Relaxed structures from a DFT study of these cases:
- a Ge dangling bond (backed by three Ge) with added H near the interface of nitrided GeO2 on Ge(001)
- a Ge dangling bond (backed by three Ge) near the interface of nitrided GeO2 on Ge(001)

They can include metastable forms and reference structures, such as a clean host or a free molecule. Learned potentials proposed many of the starting structures, and made any amorphous part.

A periodic cell (Ge125H5N8O56, net moment 1 μB), relaxed in HSE06:
194
Lattice="11.3532 0 0 0 11.3532 0 0.4159 -0.037 28.0251" pbc="T T T"
O 5.537 0.028 0.165
O 5.669 5.411 0.178
O 0.144 6.21 0.219
Ge 1.216 0.927 0.841
Ge 6.945 6.509 0.774
Ge 4.537 10.037 0.774
Ge 4.474 4.375 0.997
Ge 1.512 7.069 1.032
Ge 10.677 10.581 0.95
Ge 9.569 3.555 1.068
Ge 7.717 1.915 1.202
Ge 5.898 8.408 2.026
Ge 0.206 2.721 2.186
Ge 2.97 11.258 2.241
Ge 8.814 0.049 2.304
Ge 8.626 5.514 2.251
Ge 0.179 8.678 2.261
Ge 5.82 2.839 2.376
Ge 2.961 5.661 2.385
Ge 10.078 7.083 3.545
Ge 7.341 9.801 3.485
Ge 4.398 1.343 3.661
Ge 1.556 4.159 3.673
Ge 4.455 7.143 3.653
Ge 10.199 1.417 3.771
Ge 7.218 4.25 3.82
Ge 1.63 9.905 3.785
Ge 5.876 11.178 4.918
Ge 0.132 5.651 5.02
Ge 8.693 8.466 5.043
Ge 2.985 2.768 5.111
Ge 8.742 2.83 5.11
Ge 5.824 5.731 5.148
Ge 3.048 8.487 5.145
Ge 0.21 11.335 5.176
Ge 7.5 1.083 6.235
Ge 4.319 4.324 6.497
Ge 10.094 4.278 6.536
Ge 1.565 7.046 6.485
Ge 7.262 7.134 6.537
Ge 4.471 9.925 6.52
Ge 10.134 9.86 6.503
Ge 1.585 1.408 6.589
H 6.478 2.038 7.174
Ge 3.036 -0.011 7.939
Ge 8.679 5.711 7.931
Ge 0.192 8.468 7.904
Ge 8.746 11.26 7.928
Ge 0.156 2.858 7.963
Ge 2.947 5.684 7.96
Ge 5.843 8.519 7.977
Ge 5.583 3.086 8.132
Ge 1.608 9.895 9.334
Ge 4.351 1.425 9.41
Ge 10.069 1.432 9.367
Ge 1.565 4.253 9.399
Ge 7.24 4.35 9.371
Ge 4.398 7.093 9.39
Ge 10.106 7.112 9.353
Ge 7.264 9.945 9.368
Ge 0.172 11.315 10.728
Ge 5.84 0.031 10.753
Ge 2.954 2.817 10.822
Ge 8.615 2.897 10.759
Ge 5.838 5.704 10.823
Ge 11.507 5.704 10.778
Ge 2.992 8.513 10.834
Ge 8.681 8.52 10.769
Ge 1.564 1.347 12.193
Ge 7.174 1.499 12.173
Ge 4.418 4.227 12.195
Ge 10.036 4.345 12.175
Ge 7.271 7.13 12.217
Ge 10.117 9.913 12.176
Ge 4.467 9.959 12.206
Ge 1.556 7.074 12.255
Ge 8.662 0.078 13.439
Ge 11.427 2.808 13.439
Ge 3.058 0 13.646
Ge 3.019 5.613 13.61
Ge 5.887 8.536 13.636
Ge 5.747 2.824 13.714
Ge 8.672 5.78 13.696
Ge 11.457 8.474 13.684
Ge 10.017 1.471 14.886
Ge 1.498 4.114 14.858
Ge 7.336 10.068 14.925
Ge 7.26 4.261 15.008
Ge 4.452 7.071 14.996
Ge 1.627 9.9 14.986
Ge 4.354 1.391 15.255
Ge 9.971 7.227 15.295
Ge 11.545 0.094 16.155
Ge 0.323 5.716 16.236
Ge 2.745 8.151 16.339
Ge 8.698 2.882 16.363
Ge 6.001 5.812 16.408
Ge 2.491 2.562 16.512
O 1.667 6.791 16.548
Ge 9.031 9.284 16.515
Ge 5.952 11.303 16.507
O 7.212 7.032 16.917
N 1.209 1.328 17.184
H 9.634 3.722 17.225
N 10.447 10.311 17.175
O 4.963 10.174 17.459
Ge 7.208 1.614 17.79
O 11.516 4.782 17.76
O 5.327 5.27 17.95
N 2.921 3.618 18.018
O 3.168 8.251 18.041
O 5.68 2.503 18.051
N 8.07 9.4 18.125
Ge 7.31 7.791 18.507
Ge 4.659 3.796 18.598
Ge 4.533 9.04 18.718
Ge 1.541 0.652 18.828
Ge 1.515 4.463 18.844
Ge 11.084 9.639 18.775
O 1.357 10.263 18.786
O 11.191 7.904 18.893
O 5.726 7.875 19.183
O 3.197 0.949 19.255
N 8.169 1.147 19.329
O 8.35 6.842 19.49
Ge 8.415 10.643 19.49
O 1.854 5.999 19.586
O 8.553 4.035 19.832
O 10.025 10.231 20.044
O 0.44 0.968 20.132
O 0.886 3.614 20.221
Ge 0.478 6.898 20.177
O 4.793 3.807 20.343
O 4.135 9.735 20.251
Ge 3.9 0.042 20.575
Ge 8.441 2.46 20.637
Ge 8.857 5.604 20.568
O 7.218 10.137 20.635
O 5.377 0.907 20.826
O 10.555 5.891 20.839
Ge 11.615 2.332 21.182
Ge 5.375 2.553 21.418
O 1.159 7.862 21.445
O 9.915 2.369 21.593
O 7.085 2.701 21.764
O 2.873 0.129 21.963
O 7.979 5.694 22.081
Ge 7.313 9.995 22.364
O 8.216 8.499 22.549
O 1.226 2.278 22.653
O 4.192 2.589 22.726
Ge 2.786 1.548 22.974
O 5.723 7.341 22.983
H 5.933 10.037 22.973
O 8.35 11.268 23.011
Ge 7.448 7.037 23.055
Ge 1.519 7.433 23.085
O 1.645 5.665 23.291
O 3.068 8.105 23.535
O 11.554 8.258 23.899
Ge 4.49 7.336 24.208
O 2.966 0.891 24.568
O 4.196 5.649 24.574
Ge 8.613 0.01 24.736
Ge 2.536 5.136 24.735
O 7.768 6.832 24.733
O 9.421 1.507 25.139
H 7.207 4.054 25.182
Ge 11.092 9.345 25.177
O 9.423 9.872 25.199
O 0.493 10.928 25.174
O 2.637 3.472 25.252
O 6.989 11.308 25.443
N 8.14 4.166 25.554
O 10.37 5.861 25.685
O 4.917 8.175 25.686
Ge 2.061 0.014 25.776
Ge 8.629 5.859 25.869
O 1.814 6.232 25.87
O 2.676 9.786 26.124
O 5.039 1.892 26.164
Ge 8.906 2.726 26.311
Ge 3.441 2.542 26.555
Ge 11.634 6.628 26.577
O 11.373 8.365 26.605
Ge 6.37 0.919 26.771
Ge 3.9 8.851 26.953
N 2.26 1.226 27.12
O 10.206 3.383 27.3
N 7.757 1.861 27.419
O 8.339 6.742 27.356
H 10.511 10.264 27.602
O 3.716 3.667 27.865
O 3.101 7.577 27.856

A periodic cell (Ge125H5N8O56, net moment 1 μB), relaxed in HSE06:
194
Lattice="11.3532 0 0 0 11.3532 0 0.4159 -0.037 28.0251" pbc="T T T"
O 5.523 0.038 0.168
O 5.665 5.464 0.196
O 0.128 6.232 0.224
Ge 6.943 6.561 0.792
Ge 4.519 10.053 0.782
Ge 1.181 0.947 0.856
Ge 4.471 4.409 0.995
Ge 1.499 7.093 1.033
Ge 10.646 10.602 0.959
Ge 9.545 3.576 1.067
Ge 7.693 1.939 1.206
Ge 5.88 8.451 2.066
Ge 0.156 2.734 2.217
Ge 8.62 5.544 2.248
Ge 2.945 11.278 2.24
Ge 8.791 0.079 2.318
Ge 0.162 8.702 2.258
Ge 5.798 2.864 2.381
Ge 2.953 5.683 2.377
Ge 10.071 7.112 3.545
Ge 7.317 9.865 3.527
Ge 1.547 4.176 3.649
Ge 4.371 1.357 3.658
Ge 4.436 7.157 3.664
Ge 10.138 1.441 3.822
Ge 7.213 4.277 3.809
Ge 1.607 9.927 3.787
Ge 0.144 5.667 4.99
Ge 8.681 8.498 5.042
Ge 5.865 11.266 4.981
Ge 2.954 2.78 5.092
Ge 5.811 5.737 5.144
Ge 3.033 8.507 5.148
Ge 0.187 0.002 5.186
Ge 8.665 2.858 5.178
Ge 7.214 1.354 6.463
Ge 4.348 4.265 6.479
Ge 10.103 4.33 6.503
Ge 1.565 7.049 6.473
Ge 7.238 7.17 6.522
Ge 4.451 9.945 6.515
Ge 10.083 9.917 6.519
Ge 1.565 1.425 6.596
Ge 5.732 2.771 7.833
Ge 8.665 0.007 7.938
Ge 2.967 5.663 7.943
Ge 8.708 5.786 7.887
Ge 0.168 8.482 7.899
Ge 3.013 11.334 7.937
Ge 0.119 2.87 7.967
Ge 5.827 8.539 7.974
H 8.549 2.955 8.102
Ge 7.566 3.923 8.962
Ge 1.632 9.851 9.326
Ge 4.4 1.398 9.351
Ge 10.089 1.409 9.409
Ge 1.576 4.238 9.379
Ge 4.446 7.038 9.37
Ge 10.114 7.119 9.364
Ge 7.281 9.937 9.367
Ge 5.849 0.008 10.749
Ge 5.931 5.565 10.696
Ge 0.209 11.269 10.724
Ge 3.003 2.805 10.777
Ge 0.167 5.685 10.766
Ge 3.028 8.465 10.824
Ge 8.688 8.511 10.779
Ge 8.665 2.849 10.864
Ge 7.265 7.056 12.149
Ge 1.611 1.326 12.152
Ge 7.166 1.467 12.203
Ge 4.464 4.215 12.153
Ge 10.067 4.348 12.207
Ge 1.57 7.053 12.241
Ge 4.483 9.93 12.194
Ge 10.135 9.896 12.178
Ge 11.475 2.783 13.427
Ge 8.678 0.05 13.454
Ge 3.08 -0.018 13.637
Ge 3.045 5.592 13.582
Ge 5.898 8.482 13.604
Ge 5.743 2.81 13.722
Ge 8.677 5.779 13.693
Ge 11.473 8.453 13.685
Ge 1.544 4.088 14.85
Ge 10.046 1.454 14.875
Ge 7.35 10.014 14.914
Ge 7.277 4.242 14.999
Ge 4.467 7.036 14.98
Ge 1.647 9.885 14.973
Ge 4.372 1.363 15.256
Ge 9.988 7.203 15.289
Ge 11.564 0.073 16.157
Ge 0.347 5.692 16.219
Ge 2.764 8.135 16.327
Ge 8.724 2.868 16.352
Ge 6.018 5.789 16.405
Ge 2.512 2.536 16.518
Ge 9.049 9.261 16.517
Ge 5.976 11.271 16.5
O 1.644 6.815 16.553
O 7.208 7.031 16.91
N 1.227 1.306 17.188
H 9.652 3.711 17.219
N 10.463 10.292 17.173
O 4.98 10.179 17.484
O 11.545 4.755 17.741
Ge 7.232 1.595 17.778
O 5.346 5.251 17.95
O 5.7 2.482 18.033
N 2.942 3.6 18.018
O 3.199 8.226 18.026
N 8.086 9.384 18.124
Ge 7.32 7.777 18.506
Ge 4.682 3.772 18.594
Ge 4.547 9.027 18.724
Ge 1.553 0.63 18.834
Ge 1.532 4.445 18.84
Ge 11.096 9.618 18.776
O 1.371 10.24 18.785
O 11.193 7.884 18.895
O 5.743 7.866 19.197
O 3.205 0.934 19.271
N 8.183 1.133 19.323
O 8.364 6.814 19.47
Ge 8.428 10.629 19.488
O 1.857 5.981 19.59
O 8.556 4.021 19.837
O 10.037 10.216 20.042
O 0.452 0.942 20.138
O 0.886 3.591 20.203
Ge 0.478 6.879 20.182
O 4.816 3.781 20.338
O 4.127 9.713 20.256
Ge 3.907 0.021 20.588
Ge 8.45 2.443 20.636
Ge 8.856 5.591 20.572
O 7.226 10.126 20.629
O 5.387 0.882 20.834
O 10.555 5.873 20.845
Ge 11.625 2.314 21.177
Ge 5.389 2.53 21.422
O 1.151 7.855 21.444
O 9.925 2.351 21.59
O 7.097 2.678 21.767
O 2.888 0.112 21.982
O 7.967 5.696 22.078
Ge 7.308 9.994 22.361
O 1.238 2.273 22.645
O 8.209 8.498 22.551
O 4.204 2.577 22.727
Ge 2.794 1.541 22.98
O 5.71 7.344 22.982
H 5.925 10.035 22.961
O 8.337 11.273 23.007
Ge 7.435 7.037 23.056
Ge 1.507 7.446 23.09
O 1.632 5.678 23.297
O 3.056 8.119 23.537
O 11.546 8.286 23.897
Ge 4.479 7.35 24.211
O 2.958 0.905 24.584
O 4.18 5.666 24.586
Ge 8.594 0.03 24.733
Ge 2.52 5.152 24.744
O 7.746 6.842 24.735
O 9.392 1.535 25.127
H 7.166 4.081 25.247
Ge 11.079 9.368 25.178
O 9.41 9.895 25.198
O 0.479 10.952 25.186
O 2.622 3.488 25.258
O 6.969 -0.027 25.438
N 8.109 4.192 25.591
O 10.345 5.881 25.7
O 4.904 8.198 25.683
Ge 2.045 0.038 25.793
Ge 8.604 5.887 25.889
O 1.791 6.252 25.871
O 2.662 9.811 26.142
O 5.021 1.906 26.178
Ge 8.889 2.743 26.317
Ge 3.425 2.565 26.567
Ge 11.615 6.649 26.583
O 11.356 8.387 26.606
Ge 6.354 0.93 26.774
Ge 3.889 8.868 26.957
N 2.236 1.256 27.136
O 10.2 3.385 27.302
N 7.746 1.865 27.421
O 8.317 6.798 27.36
H 10.473 10.287 27.612
O 3.085 7.59 27.849
O 3.713 3.706 27.858

A periodic cell (Ge125H5N8O56, charge -1), relaxed in HSE06:
194
Lattice="11.3532 0 0 0 11.3532 0 0.4159 -0.037 28.0251" pbc="T T T"
O 5.524 0.019 0.157
O 5.651 5.471 0.216
O 0.132 6.213 0.22
Ge 6.944 6.552 0.811
Ge 4.524 10.037 0.789
Ge 1.192 0.933 0.868
Ge 4.471 4.397 1.014
Ge 1.501 7.075 1.036
Ge 10.656 10.586 0.969
Ge 9.554 3.558 1.065
Ge 7.705 1.925 1.203
Ge 5.887 8.448 2.087
Ge 0.164 2.722 2.224
Ge 2.957 11.261 2.249
Ge 8.798 0.066 2.321
Ge 8.627 5.52 2.251
Ge 0.168 8.681 2.267
Ge 5.815 2.85 2.381
Ge 2.943 5.667 2.394
Ge 10.068 7.09 3.55
Ge 7.318 9.876 3.55
Ge 4.387 1.349 3.657
Ge 1.534 4.165 3.68
Ge 4.435 7.144 3.669
Ge 10.15 1.422 3.826
Ge 7.218 4.264 3.822
Ge 1.615 9.908 3.793
Ge 0.116 5.649 5.031
Ge 8.679 8.48 5.032
Ge 5.866 11.279 5.019
Ge 2.98 2.771 5.086
Ge 5.817 5.733 5.15
Ge 8.681 2.837 5.176
Ge 3.036 8.489 5.157
Ge 0.206 11.341 5.192
Ge 7.256 1.354 6.501
Ge 4.383 4.236 6.487
Ge 1.576 7.022 6.49
Ge 7.264 7.146 6.526
Ge 4.461 9.922 6.533
Ge 10.103 9.872 6.498
Ge 1.607 1.413 6.584
Ge 10.089 4.278 6.552
Ge 5.8 2.792 7.879
Ge 8.661 5.71 7.924
Ge 0.17 8.453 7.912
Ge 3.03 11.324 7.944
Ge 8.675 11.279 7.917
Ge 0.159 2.833 7.961
Ge 2.981 5.626 7.95
Ge 5.843 8.512 7.977
Ge 10.125 1.321 9.328
Ge 7.165 4.297 9.252
Ge 1.622 9.854 9.331
Ge 4.434 1.38 9.355
H 9.961 4.081 9.426
Ge 1.57 4.233 9.397
Ge 4.4 7.07 9.38
Ge 10.108 7.076 9.362
Ge 7.256 9.931 9.386
Ge 8.969 3.196 10.42
Ge 0.195 11.249 10.731
Ge 5.91 0.062 10.795
Ge 3.016 2.797 10.759
Ge 5.818 5.638 10.78
Ge 0.196 5.708 10.8
Ge 3.03 8.507 10.828
Ge 8.696 8.504 10.759
Ge 7.331 1.667 12.014
Ge 1.603 1.334 12.14
Ge 4.425 4.191 12.202
Ge 10.091 4.385 12.241
Ge 7.28 7.078 12.168
Ge 10.111 9.896 12.193
Ge 4.507 9.964 12.184
Ge 1.592 7.082 12.254
Ge 8.632 0.106 13.37
Ge 11.463 2.783 13.43
Ge 3.078 -0.01 13.625
Ge 3.035 5.595 13.604
Ge 5.905 8.504 13.601
Ge 5.789 2.757 13.658
Ge 8.664 5.771 13.715
Ge 11.468 8.459 13.681
Ge 10.026 1.435 14.85
Ge 1.52 4.095 14.858
Ge 7.357 10.061 14.882
Ge 7.241 4.23 14.987
Ge 4.474 7.05 14.984
Ge 1.637 9.896 14.968
Ge 4.371 1.391 15.231
Ge 9.979 7.215 15.292
Ge 11.552 0.082 16.145
Ge 0.334 5.7 16.223
Ge 8.717 2.871 16.323
Ge 2.756 8.138 16.309
Ge 6.015 5.787 16.404
Ge 2.508 2.543 16.509
O 1.668 6.789 16.544
Ge 9.039 9.279 16.496
Ge 5.961 11.29 16.471
O 7.237 6.996 16.927
N 1.215 1.314 17.183
H 9.643 3.714 17.195
N 10.456 10.302 17.172
O 4.977 10.204 17.482
Ge 7.226 1.602 17.755
O 11.53 4.78 17.762
N 2.933 3.602 18.02
O 5.341 5.251 17.953
O 3.177 8.252 18.014
O 5.698 2.477 18.073
N 8.076 9.391 18.111
Ge 7.317 7.784 18.499
Ge 4.672 3.776 18.594
Ge 4.537 9.039 18.701
Ge 1.537 0.638 18.825
Ge 1.529 4.455 18.839
Ge 11.087 9.625 18.768
O 1.361 10.247 18.802
O 11.189 7.889 18.892
O 5.729 7.871 19.166
O 3.185 0.946 19.282
N 8.176 1.137 19.31
O 8.339 6.862 19.53
Ge 8.42 10.634 19.473
O 1.861 5.989 19.595
O 8.541 4.037 19.83
O 10.025 10.214 20.037
O 0.43 0.959 20.125
O 0.899 3.608 20.22
Ge 0.476 6.883 20.174
O 4.124 9.713 20.245
O 4.793 3.787 20.344
Ge 3.892 0.016 20.582
Ge 8.438 2.45 20.617
Ge 8.851 5.599 20.575
O 7.224 10.127 20.623
O 5.372 0.876 20.841
O 10.553 5.876 20.839
Ge 11.614 2.326 21.17
Ge 5.373 2.529 21.412
O 1.141 7.855 21.447
O 9.913 2.372 21.578
O 7.084 2.68 21.751
O 2.878 0.098 21.984
O 7.984 5.688 22.098
Ge 7.309 9.993 22.351
O 1.223 2.26 22.644
O 8.208 8.497 22.559
O 4.19 2.57 22.723
Ge 2.782 1.531 22.974
O 5.712 7.333 22.985
H 5.927 10.034 22.957
O 8.34 11.269 23.002
Ge 7.439 7.033 23.061
Ge 1.505 7.436 23.087
O 1.633 5.668 23.291
O 3.057 8.107 23.533
O 11.549 8.277 23.902
Ge 4.479 7.34 24.211
O 2.95 0.902 24.582
O 4.179 5.656 24.585
Ge 8.594 0.025 24.727
Ge 2.519 5.142 24.741
O 7.744 6.84 24.744
O 9.39 1.532 25.117
Ge 11.081 9.36 25.183
O 9.412 9.892 25.196
O 0.483 10.942 25.194
O 2.619 3.482 25.267
H 7.158 4.074 25.262
O 6.97 -0.034 25.43
N 8.104 4.186 25.599
O 10.339 5.874 25.704
O 4.904 8.187 25.684
Ge 2.05 0.03 25.797
Ge 8.598 5.882 25.898
O 1.785 6.248 25.858
O 2.673 9.803 26.137
O 5.023 1.898 26.176
Ge 8.89 2.734 26.316
Ge 3.428 2.557 26.573
Ge 11.613 6.639 26.585
O 11.352 8.376 26.609
Ge 6.356 0.919 26.772
Ge 3.891 8.854 26.964
N 2.243 1.245 27.142
O 10.206 3.373 27.295
N 7.752 1.849 27.416
O 8.31 6.789 27.37
H 10.491 10.277 27.617
O 3.074 7.574 27.839
O 3.721 3.698 27.86

A periodic cell (Ge125H5N8O56, charge -1), relaxed in HSE06:
194
Lattice="11.3532 0 0 0 11.3532 0 0.4159 -0.037 28.0251" pbc="T T T"
O 5.527 0.023 0.164
O 5.658 5.474 0.208
O 0.139 6.221 0.228
Ge 6.947 6.557 0.809
Ge 4.527 10.042 0.797
Ge 1.185 0.941 0.86
Ge 4.476 4.405 1.009
Ge 1.508 7.087 1.044
Ge 10.65 10.598 0.959
Ge 9.556 3.561 1.077
Ge 7.704 1.925 1.216
Ge 5.893 8.449 2.089
Ge 0.171 2.727 2.231
Ge 2.944 11.269 2.242
Ge 8.799 0.062 2.329
Ge 8.626 5.528 2.253
Ge 0.169 8.701 2.259
Ge 5.811 2.857 2.384
Ge 2.953 5.673 2.395
Ge 10.068 7.114 3.534
Ge 4.365 1.358 3.647
Ge 7.315 9.871 3.563
Ge 1.541 4.179 3.684
Ge 4.443 7.148 3.676
Ge 10.15 1.428 3.826
Ge 7.224 4.265 3.823
Ge 1.614 9.918 3.799
Ge 0.123 5.688 5.003
Ge 5.845 11.288 4.993
Ge 2.977 2.779 5.106
Ge 8.682 8.472 5.053
Ge 0.196 -0.008 5.198
Ge 8.684 2.839 5.182
Ge 5.82 5.727 5.155
Ge 3.042 8.497 5.159
Ge 7.239 1.338 6.472
Ge 4.399 4.234 6.51
Ge 10.12 4.305 6.511
Ge 1.584 7.03 6.487
Ge 4.469 9.928 6.528
Ge 10.121 9.858 6.517
Ge 1.618 1.389 6.597
Ge 7.269 7.12 6.551
Ge 5.843 2.796 7.89
Ge 0.221 2.895 7.914
Ge 2.993 5.642 7.948
Ge 8.691 5.685 7.937
Ge 0.21 8.466 7.926
Ge 8.642 11.253 7.882
Ge 5.845 8.512 7.977
Ge 3.032 11.298 7.966
H 8.738 2.728 8.086
Ge 9.717 1.774 9.026
Ge 4.422 1.409 9.337
Ge 7.228 4.269 9.305
Ge 10.11 7.098 9.349
Ge 1.602 4.239 9.403
Ge 4.39 7.094 9.383
Ge 1.574 9.91 9.393
Ge 7.277 9.911 9.387
Ge 11.396 0.085 10.557
Ge 5.849 0.01 10.748
Ge 3.002 2.776 10.789
Ge 8.571 2.951 10.842
Ge 0.168 5.686 10.768
Ge 5.828 5.664 10.75
Ge 2.991 8.503 10.824
Ge 8.717 8.511 10.787
Ge 1.571 1.258 12.1
Ge 10.198 9.936 12.126
Ge 7.184 1.464 12.193
Ge 4.436 4.205 12.171
Ge 10.075 4.332 12.202
Ge 1.571 7.053 12.248
Ge 7.286 7.076 12.166
Ge 4.483 9.931 12.198
Ge 8.694 0.034 13.421
Ge 11.49 2.759 13.397
Ge 3.071 -0.015 13.621
Ge 3.036 5.582 13.591
Ge 5.91 8.489 13.602
Ge 5.755 2.803 13.708
Ge 8.692 5.769 13.691
Ge 11.464 8.459 13.661
Ge 1.517 4.084 14.843
Ge 10.046 1.449 14.852
Ge 7.355 10.029 14.903
Ge 7.278 4.241 14.991
Ge 4.469 7.042 14.976
Ge 1.642 9.878 14.962
Ge 4.364 1.367 15.238
Ge 9.996 7.212 15.283
Ge 11.561 0.072 16.138
Ge 0.342 5.692 16.218
Ge 8.73 2.866 16.334
Ge 2.756 8.128 16.312
Ge 6.018 5.788 16.396
Ge 2.509 2.541 16.5
Ge 9.048 9.259 16.502
Ge 5.973 11.284 16.479
O 1.69 6.76 16.551
O 7.228 7.007 16.92
N 1.226 1.305 17.175
H 9.652 3.711 17.207
N 10.46 10.296 17.169
O 4.983 10.211 17.495
Ge 7.235 1.597 17.76
O 11.536 4.767 17.755
O 5.35 5.244 17.944
N 2.94 3.599 18.011
O 3.186 8.247 18.015
O 5.707 2.473 18.067
N 8.085 9.384 18.116
Ge 7.319 7.779 18.5
Ge 4.678 3.771 18.587
Ge 4.541 9.036 18.705
Ge 1.546 0.636 18.819
Ge 1.536 4.451 18.833
Ge 11.094 9.622 18.765
O 1.368 10.245 18.798
O 11.197 7.886 18.89
O 5.733 7.87 19.173
O 3.193 0.945 19.279
N 8.185 1.133 19.313
O 8.346 6.845 19.513
Ge 8.429 10.629 19.475
O 1.866 5.986 19.59
O 8.549 4.031 19.831
O 10.036 10.212 20.037
O 0.434 0.961 20.115
O 0.91 3.607 20.218
Ge 0.483 6.88 20.173
O 4.126 9.71 20.248
O 4.799 3.784 20.337
Ge 3.897 0.015 20.581
Ge 8.446 2.446 20.62
Ge 8.857 5.595 20.573
O 7.233 10.127 20.627
O 5.378 0.874 20.838
O 10.558 5.874 20.837
Ge 11.623 2.324 21.165
Ge 5.38 2.528 21.408
O 1.15 7.851 21.446
O 9.922 2.368 21.578
O 7.09 2.678 21.75
O 2.882 0.1 21.98
O 7.986 5.69 22.093
Ge 7.315 9.994 22.356
O 1.229 2.259 22.64
O 8.213 8.497 22.56
O 4.196 2.571 22.718
Ge 2.789 1.532 22.972
O 5.717 7.335 22.988
H 5.933 10.034 22.959
O 8.344 11.271 23.009
Ge 7.444 7.033 23.062
Ge 1.512 7.439 23.089
O 1.639 5.67 23.294
O 3.063 8.109 23.535
O 11.554 8.28 23.901
Ge 4.485 7.344 24.216
O 2.958 0.902 24.578
O 4.184 5.66 24.588
Ge 8.6 0.026 24.734
Ge 2.525 5.144 24.743
O 7.754 6.837 24.743
O 9.396 1.533 25.127
Ge 11.088 9.362 25.183
O 9.419 9.892 25.198
O 0.49 10.944 25.191
O 2.627 3.482 25.262
H 7.165 4.076 25.272
O 6.976 -0.032 25.439
N 8.112 4.186 25.605
O 10.347 5.875 25.712
O 4.91 8.19 25.688
Ge 2.057 0.034 25.796
Ge 8.606 5.883 25.902
O 1.79 6.246 25.863
O 2.682 9.81 26.138
O 5.028 1.9 26.18
Ge 8.896 2.735 26.327
Ge 3.433 2.562 26.573
Ge 11.621 6.642 26.592
O 11.362 8.38 26.61
Ge 6.361 0.922 26.78
Ge 3.898 8.86 26.968
N 2.244 1.253 27.137
O 10.21 3.373 27.307
N 7.755 1.852 27.426
O 8.314 6.797 27.369
H 10.48 10.286 27.609
O 3.077 7.58 27.839
O 3.724 3.709 27.856
